Relaxed point defects in YSc2N3 (P-3m1)

Each is one defect in a periodic cell, named by the atoms that it adds and removes. Nearby atoms may have rearranged, and its site needn't be the most stable one. Unless it was free, the lattice is the bulk crystal's, which may come from another functional.

One interstitial H atom (HN27Sc18Y9, charge +1), loosely relaxed in r2SCAN:
55
Lattice="4.9171 -2.8389 -8.0285 0 5.6778 -8.0285 4.9171 2.8389 8.0285" pbc="T T T"
Y 4.919 2.832 -16.023
H 4.924 2.835 -13.043
N 4.917 2.835 -12.018
Sc 4.917 0.9 -10.755
Sc 3.238 3.807 -10.755
Sc 6.594 3.806 -10.758
N 4.918 -0.943 -9.478
N 3.283 1.895 -9.493
N 6.553 1.893 -9.486
N 1.647 4.725 -9.484
N 4.917 4.724 -9.488
N 8.191 4.727 -9.48
Y 4.917 2.835 -8.056
N 4.917 0.951 -6.577
N 3.283 3.781 -6.579
N 6.549 3.78 -6.578
Sc 4.916 -0.808 -5.315
Sc 3.276 1.891 -5.291
Sc 6.56 1.89 -5.29
Sc 1.76 4.659 -5.318
Sc 4.917 4.732 -5.291
Sc 8.078 4.662 -5.316
N 3.281 0.008 -4.019
N 6.553 0.007 -4.017
N 1.649 2.836 -4.018
N 4.916 2.838 -4.012
N 8.186 2.837 -4.018
N 3.283 5.668 -4.018
N 6.551 5.667 -4.019
Sc 1.632 0.941 -2.731
Sc 8.201 0.942 -2.732
Sc 4.919 0.96 -2.727
Sc 3.293 3.775 -2.728
Sc 6.542 3.774 -2.724
Sc 4.917 6.629 -2.733
N 3.277 1.889 -1.439
N 6.561 1.888 -1.438
N 4.918 4.732 -1.441
Y 3.28 0.003 -0.007
Y 6.553 -0.001 -0.004
Y 1.645 2.842 -0.009
Y 4.917 2.84 0.008
Y 8.189 2.845 -0.003
Y 3.279 5.672 -0.008
Y 6.554 5.668 -0.005
N 4.916 0.943 1.441
N 3.275 3.786 1.444
N 6.556 3.785 1.444
N 1.635 0.945 1.462
N 8.198 0.946 1.453
N 4.917 6.623 1.459
Sc 3.282 1.894 2.728
Sc 6.551 1.892 2.731
Sc 4.915 4.725 2.731
N 4.919 2.836 4.016

One interstitial H atom (HN27Sc18Y9, charge -1), relaxed in r2SCAN:
55
Lattice="4.9171 -2.8389 -8.0285 0 5.6778 -8.0285 4.9171 2.8389 8.0285" pbc="T T T"
N 4.902 2.827 -12.02
Sc 4.922 0.944 -10.757
Sc 3.28 3.789 -10.756
Sc 6.565 3.789 -10.773
N 4.921 -0.95 -9.469
N 3.28 1.891 -9.457
N 6.561 1.889 -9.468
N 1.642 4.732 -9.469
N 4.917 4.737 -9.467
N 8.195 4.73 -9.49
Y 4.92 2.838 -8.029
Y 8.196 2.841 -8.026
Y 6.558 5.676 -8.026
Y 9.831 5.674 -8.027
N 4.914 0.947 -6.586
N 3.277 3.785 -6.591
N 6.559 3.783 -6.585
Sc 4.915 -0.961 -5.303
Sc 3.28 1.891 -5.306
Sc 6.566 1.902 -5.302
Sc 1.627 4.736 -5.305
Sc 4.932 4.738 -5.302
Sc 8.197 4.73 -5.284
N 3.277 -0.009 -4.021
N 6.561 -0.005 -4.019
N 1.629 2.843 -4.02
N 4.921 2.84 -4.022
N 8.197 2.855 -3.992
N 3.277 5.685 -4.022
N 6.568 5.671 -3.992
Sc 8.195 0.936 -2.744
Sc 1.649 0.953 -2.746
Sc 4.904 0.951 -2.744
Sc 3.274 3.771 -2.745
Sc 6.553 3.781 -2.727
Sc 4.91 6.626 -2.742
N 3.274 1.893 -1.583
N 6.55 1.889 -1.44
N 4.918 4.727 -1.442
Y 3.276 0.029 0.007
Y 1.667 2.822 0.009
Y 4.889 2.824 0.005
Y 8.196 2.836 -0.001
Y 6.557 5.677 -0.004
H 3.287 1.891 0.737
N 8.197 0.946 1.442
N 6.551 3.783 1.436
N 4.917 6.623 1.439
N 1.515 0.88 1.507
N 5.039 0.87 1.498
N 3.269 3.925 1.503
Sc 3.275 1.893 2.673
Sc 6.558 1.875 2.726
Sc 4.906 4.739 2.724
N 4.908 2.833 4.003

One interstitial Li atom (LiN72Sc48Y24, charge +1), relaxed in r2SCAN:
145
Lattice="4.9171 8.5168 -8.0285 4.9171 8.5168 8.0285 9.8343 -5.6778 -8.0285" pbc="T T T"
N 13.142 3.769 -14.611
Sc 12.927 1.788 -13.27
Sc 11.476 4.731 -13.331
Sc 14.752 4.941 -13.271
N 13.084 -0.012 -12.044
N 11.448 2.822 -12.043
N 13.114 5.708 -12.043
N 16.388 5.708 -12.044
Sc 9.83 3.788 -10.765
Sc 13.125 3.778 -10.774
Sc 11.469 6.626 -10.765
Sc 11.44 0.928 -10.734
Sc 14.751 6.662 -10.735
N 11.465 -0.948 -9.471
N 9.83 1.891 -9.474
N 13.112 1.893 -9.482
N 8.192 4.735 -9.476
N 11.474 4.732 -9.484
N 14.752 4.733 -9.482
N 9.83 7.572 -9.476
N 13.113 7.575 -9.474
N 16.389 7.58 -9.471
Y 9.828 0.005 -8.029
Y 8.193 2.841 -8.036
Y 11.475 2.841 -8.039
Y 6.553 5.682 -8.031
Y 9.84 5.675 -8.041
Y 13.111 5.676 -8.04
Y 8.191 8.519 -8.031
Y 11.471 8.518 -8.036
Y 14.744 8.52 -8.029
N 9.835 -1.868 -6.577
N 11.476 0.95 -6.59
N 8.191 0.952 -6.587
N 6.554 3.79 -6.591
N 9.835 3.783 -6.59
N 13.113 3.785 -6.597
N 8.217 6.612 -6.58
N 11.476 6.625 -6.59
N 14.75 6.62 -6.59
N 4.918 6.658 -6.584
N 6.526 9.447 -6.585
N 9.829 9.463 -6.591
N 13.106 9.465 -6.587
N 16.369 9.45 -6.576
Li 4.914 8.513 -5.941
Sc 8.178 -0.903 -5.294
Sc 11.492 -0.907 -5.299
Sc 6.55 1.901 -5.302
Sc 9.838 1.896 -5.301
Sc 13.118 1.898 -5.314
Sc 4.918 4.738 -5.306
Sc 8.223 4.698 -5.295
Sc 11.474 4.732 -5.308
Sc 14.75 4.725 -5.314
Sc 16.365 7.534 -5.299
Sc 9.877 7.564 -5.295
Sc 13.112 7.566 -5.301
Sc 8.191 10.407 -5.306
Sc 11.464 10.412 -5.302
Sc 14.704 10.404 -5.294
Sc 6.739 7.466 -5.243
N 6.554 0.008 -4.018
N 9.835 0.02 -4.012
N 4.918 2.846 -4.021
N 8.2 2.84 -4.017
N 11.476 2.844 -4.023
N 6.583 5.668 -4.015
N 9.85 5.669 -4.011
N 13.109 5.674 -4.023
N 4.918 8.519 -4.019
N 8.219 8.5 -4.016
N 11.475 8.513 -4.017
N 14.734 8.507 -4.012
N 9.829 11.353 -4.022
N 13.105 11.354 -4.019
Sc 13.093 3.797 -2.776
Sc 4.919 0.946 -2.738
Sc 8.194 0.959 -2.732
Sc 11.473 0.956 -2.734
Sc 3.28 3.784 -2.737
Sc 6.556 3.785 -2.735
Sc 9.842 3.783 -2.728
Sc 4.919 6.637 -2.745
Sc 8.228 6.605 -2.704
Sc 11.479 6.62 -2.728
Sc 14.743 6.62 -2.734
Sc 6.546 9.456 -2.745
Sc 9.835 9.464 -2.734
Sc 13.101 9.459 -2.732
Sc 8.197 12.302 -2.737
Sc 11.474 12.301 -2.738
N 13.106 1.889 -1.474
N 4.917 4.733 -1.456
N 14.751 4.74 -1.474
N 6.556 7.571 -1.454
N 8.196 10.41 -1.456
N 3.275 1.892 -1.448
N 6.557 1.896 -1.449
N 9.84 1.897 -1.442
N 8.202 4.733 -1.444
N 11.481 4.728 -1.441
N 9.837 7.565 -1.444
N 13.111 7.564 -1.442
N 11.471 10.408 -1.449
N 9.834 13.253 -1.448
Y 1.638 2.834 -0.002
Y 4.916 2.839 -0.008
Y 8.196 2.84 -0.005
Y 11.479 2.842 0.002
Y 3.28 5.677 -0.012
Y 6.555 5.678 -0.009
Y 9.84 5.675 0.006
Y 13.113 5.673 0.003
Y 4.919 8.516 -0.011
Y 8.195 8.518 -0.009
Y 11.473 8.516 -0.004
Y 6.559 11.355 -0.012
Y 9.834 11.358 -0.008
Y 8.2 14.199 -0.002
N 3.276 3.78 1.435
N 6.555 3.784 1.436
N 9.838 3.784 1.441
N 4.918 6.623 1.431
N 8.196 6.624 1.437
N 11.476 6.622 1.442
N 6.558 9.463 1.431
N 9.835 9.465 1.437
N 8.198 12.306 1.436
Sc 4.92 4.725 2.714
Sc 8.193 4.734 2.724
Sc 6.558 7.57 2.713
Sc 9.832 7.573 2.724
Sc 8.204 10.411 2.715
N 3.283 5.68 4.002
N 6.555 5.674 4.002
N 9.837 5.676 4.007
N 4.919 8.516 3.993
N 8.198 8.52 4.002
N 6.557 11.351 4.002
Sc 4.918 6.6 5.248
Sc 6.578 9.475 5.248
Sc 8.196 6.624 5.287
N 6.565 7.566 6.552
Y 4.919 8.517 7.819

One interstitial Mg atom (MgN27Sc18Y9, charge +2), loosely relaxed in r2SCAN:
55
Lattice="4.9171 -2.8389 -8.0285 0 5.6778 -8.0285 4.9171 2.8389 8.0285" pbc="T T T"
Mg 4.911 2.842 -13.996
N 4.918 2.837 -12.022
Sc 4.917 0.964 -10.77
Sc 3.295 3.776 -10.773
Sc 6.542 3.776 -10.769
N 4.915 -0.922 -9.538
N 3.278 1.892 -9.471
N 6.555 1.893 -9.469
N 1.662 4.717 -9.533
N 4.917 4.731 -9.472
N 8.175 4.721 -9.54
Y 4.916 2.839 -8.06
Y 3.283 -0.005 -8.028
Y 6.551 -0.003 -8.03
Y 1.638 2.847 -8.029
Y 8.196 2.846 -8.029
Y 3.272 5.676 -8.03
Y 6.562 5.677 -8.027
N 4.915 0.981 -6.56
N 3.304 3.769 -6.56
N 6.526 3.769 -6.56
Sc 3.292 1.902 -5.293
Sc 6.542 1.901 -5.293
Sc 4.915 4.715 -5.293
Sc 4.919 -0.615 -5.189
Sc 1.919 4.567 -5.189
Sc 7.909 4.565 -5.183
N 3.283 0.039 -4.013
N 6.547 0.045 -4.012
N 1.679 2.825 -4.009
N 4.916 2.84 -3.981
N 8.153 2.822 -4.014
N 3.31 5.649 -4.01
N 6.523 5.654 -4.014
Sc 1.671 0.967 -2.804
Sc 8.159 0.966 -2.796
Sc 4.913 6.586 -2.8
Sc 4.917 0.992 -2.662
Sc 3.319 3.761 -2.664
Sc 6.516 3.761 -2.662
N 3.281 1.894 -1.427
N 6.552 1.895 -1.428
N 4.918 4.727 -1.427
Y 4.916 2.838 0.045
N 1.63 0.947 1.434
N 4.913 0.939 1.446
N 8.198 0.944 1.428
N 3.271 3.79 1.446
N 6.559 3.79 1.445
N 4.913 6.631 1.434
Sc 3.276 1.893 2.71
Sc 6.555 1.892 2.711
Sc 4.915 4.731 2.71
N 4.916 2.84 3.986
Y 4.923 2.838 7.651

One interstitial Zn atom (N72Sc48Y24Zn, charge +2), relaxed in r2SCAN:
145
Lattice="4.9171 8.5168 -8.0285 4.9171 8.5168 8.0285 9.8343 -5.6778 -8.0285" pbc="T T T"
N 13.126 3.777 -14.616
Sc 11.466 4.736 -13.321
Sc 12.798 1.711 -13.224
Sc 14.751 5.098 -13.224
N 13.071 -0.029 -12.031
N 11.428 2.819 -12.031
N 13.108 5.728 -12.03
N 16.396 5.729 -12.031
Sc 9.827 3.788 -10.759
Sc 13.118 3.782 -10.757
Sc 11.468 6.63 -10.759
Sc 11.418 0.914 -10.705
Sc 14.751 6.69 -10.705
N 11.461 -0.945 -9.462
N 9.83 1.889 -9.466
N 13.11 1.892 -9.475
N 8.193 4.733 -9.472
N 11.477 4.73 -9.478
N 14.752 4.736 -9.475
N 9.832 7.573 -9.472
N 13.114 7.576 -9.466
N 16.385 7.583 -9.462
Y 11.471 -2.837 -8.033
Y 9.826 0.012 -8.019
Y 8.192 2.841 -8.032
Y 11.478 2.84 -8.031
Y 6.56 5.678 -8.036
Y 9.845 5.672 -8.042
Y 13.115 5.674 -8.031
Y 8.197 8.515 -8.035
Y 11.47 8.519 -8.032
Y 14.738 8.519 -8.019
Y 18.028 8.518 -8.032
N 9.835 -1.843 -6.573
N 8.187 0.954 -6.579
N 11.48 0.952 -6.581
N 6.552 3.791 -6.587
N 9.837 3.781 -6.584
N 13.115 3.784 -6.591
N 4.918 6.64 -6.592
N 8.238 6.6 -6.578
N 11.479 6.624 -6.584
N 14.75 6.616 -6.581
N 16.349 9.438 -6.572
N 6.543 9.458 -6.593
N 9.827 9.464 -6.587
N 13.102 9.467 -6.579
Zn 4.919 8.519 -5.903
Sc 8.156 -0.869 -5.286
Sc 11.512 -0.873 -5.292
Sc 6.545 1.905 -5.299
Sc 9.842 1.896 -5.292
Sc 13.125 1.904 -5.314
Sc 4.919 4.726 -5.3
Sc 8.242 4.667 -5.288
Sc 11.476 4.731 -5.305
Sc 14.749 4.717 -5.314
Sc 16.349 7.502 -5.292
Sc 9.914 7.563 -5.288
Sc 13.114 7.563 -5.292
Sc 8.2 10.412 -5.3
Sc 11.458 10.414 -5.299
Sc 14.667 10.406 -5.286
Sc 6.872 7.387 -5.196
N 4.923 -2.842 -4.018
N 6.551 0.014 -4.014
N 9.835 0.028 -4.004
N 8.203 2.84 -4.011
N 11.477 2.847 -4.016
N 4.918 2.851 -4.018
N 6.595 5.651 -4.003
N 9.857 5.665 -4.002
N 13.108 5.671 -4.016
N 4.918 8.516 -3.95
N 8.238 8.497 -4.004
N 11.476 8.511 -4.011
N 14.727 8.503 -4.004
N 9.825 11.35 -4.018
N 13.098 11.354 -4.013
Sc 13.077 3.806 -2.795
Sc 4.922 0.949 -2.735
Sc 8.194 0.967 -2.724
Sc 11.467 0.96 -2.729
Sc 3.283 3.782 -2.731
Sc 6.556 3.782 -2.726
Sc 9.844 3.782 -2.719
Sc 4.919 6.629 -2.728
Sc 8.252 6.591 -2.673
Sc 11.481 6.618 -2.719
Sc 14.737 6.624 -2.729
Sc 6.553 9.459 -2.729
Sc 9.837 9.465 -2.726
Sc 13.095 9.455 -2.724
Sc 8.2 12.301 -2.731
Sc 11.473 12.297 -2.736
N 13.091 1.88 -1.486
N 4.916 4.734 -1.452
N 14.752 4.757 -1.486
N 8.193 10.411 -1.452
N 3.27 1.891 -1.443
N 6.558 1.896 -1.444
N 9.839 1.9 -1.432
N 8.206 4.734 -1.436
N 11.485 4.725 -1.431
N 6.558 7.57 -1.447
N 9.838 7.561 -1.436
N 13.11 7.564 -1.432
N 11.472 10.407 -1.445
N 9.832 13.256 -1.442
Y 4.914 2.838 -0.006
Y 8.192 2.843 0.002
Y 11.475 2.838 0.003
Y 3.281 5.679 -0.006
Y 6.556 5.679 -0.002
Y 9.843 5.673 0.021
Y 13.114 5.679 0.003
Y 4.92 8.516 -0.009
Y 8.195 8.517 -0.002
Y 11.469 8.518 0.002
Y 6.558 11.353 -0.006
Y 9.834 11.36 -0.006
N 3.277 3.78 1.439
N 6.551 3.786 1.441
N 9.839 3.784 1.448
N 4.919 6.623 1.434
N 8.194 6.625 1.445
N 11.477 6.622 1.448
N 6.558 9.463 1.434
N 9.831 9.467 1.441
N 8.199 12.307 1.439
Sc 4.923 4.721 2.711
Sc 8.188 4.737 2.727
Sc 6.558 7.57 2.711
Sc 9.827 7.575 2.727
Sc 8.208 10.41 2.711
N 3.287 5.681 4.005
N 6.553 5.671 4.004
N 4.92 8.515 3.994
N 8.2 8.524 4.004
N 6.558 11.347 4.005
Sc 4.92 6.581 5.226
Sc 6.595 9.483 5.226
Sc 8.202 6.621 5.286
N 6.581 7.556 6.538
Y 4.919 8.516 7.681

One interstitial Ag atom (AgN72Sc48Y24, charge +1), loosely relaxed in r2SCAN:
145
Lattice="4.9171 8.5168 -8.0285 4.9171 8.5168 8.0285 9.8343 -5.6778 -8.0285" pbc="T T T"
Ag 14.756 2.854 -13.84
Sc 11.472 4.731 -13.343
Sc 12.75 1.685 -13.228
Sc 14.746 5.165 -13.222
N 13.064 -0.035 -12.033
N 11.418 2.817 -12.032
N 13.101 5.739 -12.03
N 16.397 5.737 -12.032
Sc 9.827 3.789 -10.764
Sc 11.465 6.628 -10.764
Sc 11.411 0.913 -10.7
Sc 13.125 3.777 -10.749
Sc 14.749 6.698 -10.697
N 11.459 -0.938 -9.474
N 9.828 1.89 -9.469
N 8.201 4.726 -9.481
N 11.471 4.732 -9.472
N 9.843 7.569 -9.483
N 13.112 7.578 -9.468
N 16.377 7.581 -9.473
N 13.093 1.882 -9.443
N 14.751 4.753 -9.445
Y 9.847 5.671 -8.053
Y 9.825 0.014 -8.027
Y 8.194 2.84 -8.041
Y 11.477 2.841 -8.038
Y 6.561 5.67 -8.045
Y 13.113 5.674 -8.038
Y 8.206 8.516 -8.046
Y 11.472 8.518 -8.04
Y 14.735 8.519 -8.025
N 4.917 6.488 -6.658
N 6.683 9.535 -6.666
N 9.836 -1.826 -6.59
N 8.19 0.951 -6.585
N 11.479 0.953 -6.58
N 6.568 3.767 -6.592
N 9.839 3.779 -6.584
N 13.115 3.783 -6.589
N 8.253 6.59 -6.593
N 11.481 6.623 -6.585
N 14.748 6.615 -6.58
N 16.336 9.428 -6.587
N 9.857 9.46 -6.591
N 13.107 9.465 -6.586
Sc 8.145 -0.851 -5.29
Sc 11.526 -0.858 -5.298
Sc 6.542 1.913 -5.306
Sc 9.847 1.894 -5.299
Sc 13.129 1.906 -5.314
Sc 4.917 4.734 -5.326
Sc 8.253 4.651 -5.295
Sc 11.478 4.729 -5.308
Sc 14.749 4.712 -5.314
Sc 16.342 7.483 -5.298
Sc 9.932 7.561 -5.295
Sc 13.118 7.559 -5.299
Sc 8.192 10.409 -5.327
Sc 11.45 10.412 -5.306
Sc 14.649 10.407 -5.291
Sc 6.919 7.356 -5.204
N 6.552 0.014 -4.02
N 9.834 0.034 -4.009
N 4.921 2.839 -4.019
N 8.205 2.837 -4.017
N 11.479 2.846 -4.021
N 6.603 5.643 -4.003
N 9.86 5.663 -4.007
N 13.109 5.669 -4.021
N 8.247 8.492 -4.005
N 11.479 8.508 -4.017
N 14.722 8.5 -4.009
N 9.837 11.353 -4.019
N 13.099 11.351 -4.019
N 4.915 8.511 -3.709
Sc 13.08 3.804 -2.791
Sc 4.92 0.948 -2.741
Sc 8.194 0.97 -2.728
Sc 11.47 0.962 -2.733
Sc 3.284 3.781 -2.738
Sc 6.554 3.784 -2.736
Sc 9.847 3.783 -2.724
Sc 4.92 6.636 -2.722
Sc 8.256 6.589 -2.667
Sc 11.482 6.614 -2.724
Sc 14.736 6.62 -2.733
Sc 6.544 9.453 -2.724
Sc 9.833 9.465 -2.737
Sc 13.092 9.454 -2.729
Sc 8.202 12.298 -2.739
Sc 11.473 12.298 -2.741
N 3.281 1.895 -1.463
N 13.088 1.882 -1.484
N 11.472 4.732 -1.451
N 14.748 4.757 -1.484
N 9.834 13.245 -1.461
N 6.557 1.893 -1.449
N 9.827 1.895 -1.447
N 4.918 4.717 -1.447
N 8.209 4.731 -1.437
N 6.578 7.558 -1.414
N 9.842 7.56 -1.437
N 13.107 7.575 -1.448
N 8.207 10.415 -1.448
N 11.473 10.409 -1.45
Y 1.646 2.847 -0.015
Y 4.916 2.838 -0.01
Y 8.188 2.842 -0.004
Y 11.463 2.841 -0.005
Y 3.285 5.679 -0.012
Y 6.557 5.677 -0.002
Y 9.841 5.674 0.02
Y 13.105 5.686 -0.004
Y 4.923 8.514 -0.004
Y 8.196 8.517 -0.003
Y 11.467 8.521 -0.004
Y 6.559 11.349 -0.012
Y 9.835 11.358 -0.01
Y 8.193 14.185 -0.014
N 3.289 3.803 1.439
N 6.546 3.782 1.443
N 9.807 3.784 1.443
N 12.984 3.856 1.374
N 4.922 6.627 1.435
N 8.197 6.623 1.449
N 11.461 6.648 1.443
N 6.556 9.458 1.435
N 9.832 9.473 1.443
N 8.186 12.285 1.439
Sc 4.923 4.72 2.704
Sc 8.192 4.736 2.722
Sc 6.558 7.57 2.71
Sc 9.829 7.571 2.722
Sc 8.207 10.41 2.705
N 3.287 5.687 4.003
N 6.554 5.673 4.002
N 9.829 5.68 4.013
N 4.918 8.516 3.989
N 8.198 8.521 4.002
N 6.553 11.343 4.003
Sc 4.926 6.581 5.232
Sc 6.598 9.478 5.232
Sc 8.202 6.62 5.282
N 6.58 7.556 6.539
Y 4.921 8.513 7.7

One interstitial Cl atom (ClN27Sc18Y9, charge -1), relaxed in r2SCAN:
55
Lattice="4.9171 -2.8389 -8.0285 0 5.6778 -8.0285 4.9171 2.8389 8.0285" pbc="T T T"
Cl 6.558 3.767 -12.763
N 4.611 2.668 -11.898
Sc 4.874 0.946 -10.763
Sc 3.257 3.748 -10.758
Sc 6.536 3.79 -10.508
N 4.897 -0.94 -9.492
N 1.635 4.707 -9.494
N 3.252 1.87 -9.427
N 6.561 1.912 -9.45
N 4.933 4.722 -9.45
N 8.177 4.717 -9.448
Y 4.914 2.83 -7.985
Y 8.201 2.835 -7.985
Y 6.561 5.68 -7.984
N 4.877 0.952 -6.584
N 3.269 3.741 -6.587
N 6.556 3.783 -6.608
Sc 4.684 -0.808 -5.37
Sc 1.646 4.438 -5.38
Sc 3.27 1.88 -5.298
Sc 6.559 1.907 -5.246
Sc 4.94 4.717 -5.247
Sc 8.181 4.72 -5.245
N 3.242 0.018 -4.024
N 1.637 2.795 -4.024
N 4.928 2.838 -4.015
N 8.188 2.838 -4.014
N 6.559 5.666 -4.016
N 6.547 0.334 -3.885
N 3.584 5.498 -3.895
Sc 1.641 0.942 -2.721
Sc 4.937 0.977 -2.727
Sc 8.168 0.975 -2.735
Sc 3.324 3.79 -2.73
Sc 6.556 3.78 -2.726
Sc 4.931 6.576 -2.733
N 3.295 1.901 -1.471
N 6.559 1.918 -1.402
N 4.942 4.713 -1.403
Y 3.284 -0.008 -0.036
Y 1.638 2.838 -0.047
Y 4.931 2.842 -0.041
Y 8.183 2.842 -0.042
Y 6.558 5.657 -0.045
N 1.652 0.948 1
N 4.947 0.97 1.442
N 8.172 0.974 1.447
N 3.318 3.793 1.442
N 4.93 6.582 1.445
N 6.552 3.781 1.456
Sc 3.514 2.021 2.645
Sc 6.557 1.9 2.73
Sc 4.927 4.716 2.727
N 4.945 2.854 4.003
Y 4.921 2.839 7.98

One interstitial Cl atom (ClN27Sc18Y9, atomic moments summing to 0.8 μB), loosely relaxed in r2SCAN:
55
Lattice="4.9171 -2.8389 -8.0285 0 5.6778 -8.0285 4.9171 2.8389 8.0285" pbc="T T T"
Cl 4.892 2.856 -13.492
N 4.917 2.829 -11.459
Sc 4.922 0.885 -10.725
Sc 3.233 3.811 -10.737
Sc 6.604 3.808 -10.725
N 4.918 -0.972 -9.496
N 3.243 1.874 -9.462
N 6.606 1.865 -9.464
N 1.617 4.743 -9.497
N 8.215 4.742 -9.497
N 4.916 4.774 -9.467
Y 4.917 2.841 -8.104
Y 0.003 5.675 -8.025
N 4.918 1.014 -6.616
N 3.327 3.756 -6.61
N 6.503 3.752 -6.614
Sc 4.924 -0.578 -5.285
Sc 3.27 1.901 -5.307
Sc 6.557 1.894 -5.303
Sc 7.885 4.542 -5.278
Sc 1.924 4.564 -5.296
Sc 4.907 4.734 -5.307
N 3.288 0.03 -4.039
N 6.55 0.034 -4.039
N 1.666 2.835 -4.039
N 4.918 2.84 -4.039
N 8.163 2.824 -4.036
N 3.293 5.655 -4.041
N 6.533 5.654 -4.039
Sc 1.621 0.934 -2.766
Sc 8.208 0.937 -2.766
Sc 4.917 6.644 -2.765
Sc 4.918 0.989 -2.703
Sc 3.311 3.765 -2.704
Sc 6.519 3.762 -2.704
N 3.302 1.906 -1.486
N 6.533 1.905 -1.49
N 4.918 4.704 -1.487
Y 3.285 0.015 -0.033
Y 6.548 0.013 -0.032
Y 1.654 2.838 -0.031
Y 4.918 2.839 0.004
Y 8.179 2.839 -0.033
Y 3.288 5.666 -0.03
Y 6.544 5.663 -0.034
N 1.841 1.058 1.295
N 7.988 1.068 1.285
N 4.924 6.393 1.302
N 4.915 0.949 1.437
N 3.28 3.784 1.441
N 6.551 3.785 1.437
Sc 3.287 1.896 2.662
Sc 6.554 1.894 2.66
Sc 4.918 4.721 2.661
N 4.921 2.836 4.023

One interstitial Cl atom (ClN72Sc48Y24, charge +1), relaxed in r2SCAN:
145
Lattice="4.9171 8.5168 -8.0285 4.9171 8.5168 8.0285 9.8343 -5.6778 -8.0285" pbc="T T T"
Cl 13.735 3.424 -13.599
Sc 12.903 1.387 -13.273
Sc 15.081 5.166 -13.277
N 11.421 2.755 -12.043
N 13.156 5.763 -12.048
Sc 9.844 3.772 -10.773
Sc 13.148 3.762 -10.801
Sc 11.487 6.622 -10.773
Sc 11.422 0.924 -10.72
Sc 14.744 6.679 -10.721
N 11.461 -0.942 -9.469
N 9.834 1.898 -9.471
N 13.108 1.888 -9.474
N 8.19 4.737 -9.474
N 11.479 4.728 -9.494
N 14.751 4.736 -9.477
N 9.827 7.57 -9.476
N 13.108 7.567 -9.471
N 16.38 7.578 -9.469
Y 9.837 0.037 -8.033
Y 8.193 2.852 -8.033
Y 11.479 2.853 -8.045
Y 6.544 5.684 -8.019
Y 9.829 5.68 -8.04
Y 13.103 5.665 -8.045
Y 8.183 8.524 -8.018
Y 11.461 8.512 -8.033
Y 14.721 8.496 -8.032
N 9.878 -1.814 -6.604
N 8.193 0.96 -6.59
N 11.491 0.97 -6.585
N 6.554 3.779 -6.581
N 9.833 3.791 -6.591
N 13.114 3.783 -6.592
N 4.869 6.551 -6.574
N 8.184 6.629 -6.581
N 11.467 6.621 -6.592
N 14.74 6.596 -6.585
N 16.344 9.388 -6.602
N 6.594 9.542 -6.576
N 9.836 9.466 -6.58
N 13.099 9.457 -6.589
Sc 8.187 -0.907 -5.292
Sc 11.562 -0.799 -5.305
Sc 6.557 1.886 -5.297
Sc 9.831 1.918 -5.299
Sc 13.13 1.924 -5.304
Sc 4.944 4.654 -5.303
Sc 8.192 4.738 -5.3
Sc 11.467 4.735 -5.306
Sc 14.733 4.7 -5.304
Sc 16.309 7.418 -5.304
Sc 6.555 7.57 -5.261
Sc 9.826 7.57 -5.301
Sc 13.089 7.561 -5.299
Sc 8.274 10.424 -5.304
Sc 11.48 10.411 -5.297
Sc 14.715 10.397 -5.292
N 6.557 0.007 -4.018
N 9.85 0.033 -4.015
N 13.127 0.032 -4.016
N 4.92 2.82 -4.014
N 8.195 2.843 -4.017
N 14.746 2.841 -4.013
N 11.47 2.852 -4.017
N 3.259 5.537 -3.959
N 16.37 5.649 -4.016
N 6.564 5.661 -4.012
N 9.828 5.681 -4.019
N 13.099 5.674 -4.017
N 8.211 8.518 -4.013
N 11.469 8.514 -4.018
N 14.73 8.487 -4.015
N 6.665 11.441 -3.959
N 9.851 11.362 -4.014
N 13.105 11.352 -4.017
N 5.05 8.435 -3.842
Sc 9.817 3.797 -2.752
Sc 11.453 6.634 -2.753
Sc 4.915 0.934 -2.732
Sc 8.186 0.961 -2.737
Sc 11.465 0.955 -2.743
Sc 3.283 3.748 -2.724
Sc 6.56 3.779 -2.729
Sc 13.099 3.793 -2.745
Sc 4.944 6.597 -2.711
Sc 8.202 6.619 -2.726
Sc 14.739 6.626 -2.744
Sc 6.59 9.452 -2.712
Sc 9.84 9.462 -2.729
Sc 13.095 9.463 -2.737
Sc 8.228 12.314 -2.724
Sc 11.483 12.308 -2.732
N 9.799 1.876 -1.465
N 11.46 4.739 -1.466
N 13.109 7.61 -1.465
N 3.277 1.884 -1.442
N 6.552 1.888 -1.445
N 13.104 1.891 -1.442
N 4.926 4.715 -1.431
N 8.197 4.728 -1.448
N 14.749 4.74 -1.446
N 6.58 7.556 -1.418
N 9.838 7.571 -1.448
N 8.213 10.409 -1.433
N 11.474 10.415 -1.445
N 9.839 13.254 -1.443
Y 11.392 2.803 -0.093
Y 13.102 5.767 -0.096
Y 4.922 2.841 -0.003
Y 8.175 2.836 0
Y 14.734 2.849 -0.014
Y 1.659 2.861 -0.032
Y 3.292 5.688 -0.015
Y 6.562 5.677 0.003
Y 9.828 5.681 -0.013
Y 4.922 8.513 -0.01
Y 8.198 8.511 0.002
Y 11.466 8.536 -0.001
Y 6.554 11.337 -0.015
Y 9.835 11.35 -0.004
Y 8.187 14.165 -0.032
N 12.857 3.938 1.121
N 3.302 3.815 1.443
N 6.557 3.786 1.447
N 9.804 3.787 1.444
N 4.925 6.631 1.44
N 8.198 6.622 1.447
N 11.454 6.649 1.442
N 6.553 9.451 1.44
N 9.833 9.462 1.447
N 8.179 12.265 1.443
Sc 4.938 4.745 2.723
Sc 8.187 4.731 2.722
Sc 11.399 4.776 2.698
Sc 6.561 7.567 2.726
Sc 9.83 7.577 2.722
Sc 8.195 10.383 2.722
N 6.56 5.685 4.019
N 9.845 5.672 3.998
N 8.189 8.509 4.019
Sc 4.918 6.634 5.297
Sc 8.194 6.624 5.295
Sc 6.548 9.457 5.297
N 6.528 7.586 6.606
